Relaxed surfaces of MgCa3S4 (P4/mmm)

Miller indices refer to the conventional cell with roughly a = 4.0 Å, c = 11.1 Å. A slab's termination, or an adsorbate's site, needn't be the most stable one. Unless it was free, the lattice is the bulk crystal's, which may come from another functional.

A (110) slab (12 Ca, 4 Mg and 16 S atoms), relaxed in r2SCAN:
32
Lattice="5.6071 0 0 0 11.1221 0 0 0 23.4307" pbc="T T F"
S 0 2.607 7.443
S 2.804 5.561 7.408
S 0 8.515 7.443
Ca 2.804 2.711 7.55
Ca 0 5.561 7.51
Ca 2.804 8.411 7.55
S 2.804 0 7.763
Mg 0 0 7.912
Mg 2.804 0 10.315
Ca 0 2.743 10.295
S 2.804 2.71 10.325
S 0 5.561 10.285
Ca 2.804 5.561 10.276
Ca 0 8.379 10.295
S 2.804 8.412 10.325
S 0 0 10.438
S 2.804 0 12.992
Mg 0 0 13.115
S 0 2.71 13.106
Ca 2.804 2.743 13.136
S 2.804 5.561 13.146
S 0 8.412 13.106
Ca 2.804 8.379 13.136
Ca 0 5.561 13.154
Mg 2.804 0 15.519
S 0 0 15.668
Ca 0 2.711 15.881
Ca 2.804 5.561 15.92
Ca 0 8.411 15.881
S 2.804 2.607 15.987
S 0 5.561 16.023
S 2.804 8.515 15.987

A (001) slab (3 Ca, 1 Mg and 4 S atoms), relaxed in r2SCAN with the first 4 atoms held:
8
Lattice="3.9648 0 0 0 3.9648 0 0 0 23.2967" pbc="T T F"
Mg 0 0 10.226
S 1.982 1.982 10.226
S 0 0 12.885
Ca 1.982 1.982 12.941
S 0 0 7.556
Ca 1.982 1.982 7.562
Ca 0 0 15.703
S 1.982 1.982 15.814

A (111) slab (24 Ca, 8 Mg and 32 S atoms), relaxed in r2SCAN:
64
Lattice="5.6071 0 0 0 22.94 0 0 0 25.8941" pbc="T T F"
S 2.804 5.643 7.327
Ca 0 5.813 7.483
S 2.804 20.032 8.129
Ca 2.804 8.25 8.234
S 0 8.444 8.171
Ca 0 19.897 8.248
S 2.804 10.761 9.16
Mg 0 10.75 9.309
Mg 2.804 22.224 9.321
S 0 22.274 9.264
S 2.804 1.827 9.537
S 0 13.297 9.49
Ca 2.804 13.388 9.616
Ca 0 1.932 9.691
S 0 4.715 10.036
Ca 2.804 4.672 9.977
S 2.804 16.081 10.176
Ca 0 16.005 10.311
Ca 2.804 18.852 10.707
S 0 18.799 10.753
Ca 0 7.461 10.881
S 2.804 7.468 10.887
Mg 2.804 10.089 11.605
S 0 10.068 11.73
Mg 0 21.661 11.69
S 2.804 21.515 11.759
Ca 2.804 1.291 12.345
Ca 0 12.747 12.319
S 2.804 12.711 12.312
S 0 1.285 12.38
Ca 0 4.051 12.936
S 2.804 4.057 12.859
S 0 15.457 13.035
Ca 2.804 15.463 12.958
Ca 0 18.223 13.549
S 2.804 18.229 13.514
S 0 6.803 13.582
Ca 2.804 6.767 13.575
S 0 20.939 14.135
S 2.804 9.446 14.164
Mg 2.804 20.793 14.204
Mg 0 9.425 14.289
S 0 12.045 15.007
Ca 2.804 12.053 15.013
S 2.804 0.714 15.141
Ca 0 0.662 15.187
Ca 2.804 3.509 15.583
S 0 3.432 15.718
Ca 0 14.842 15.917
S 2.804 14.799 15.858
Ca 2.804 17.582 16.203
Ca 0 6.126 16.278
S 2.804 6.217 16.405
S 0 17.687 16.357
Mg 2.804 8.764 16.585
Mg 0 20.23 16.573
S 2.804 20.18 16.63
S 0 8.753 16.734
Ca 2.804 22.557 17.646
S 2.804 11.069 17.723
Ca 0 11.264 17.661
S 0 22.422 17.765
Ca 2.804 13.701 18.412
S 0 13.871 18.567
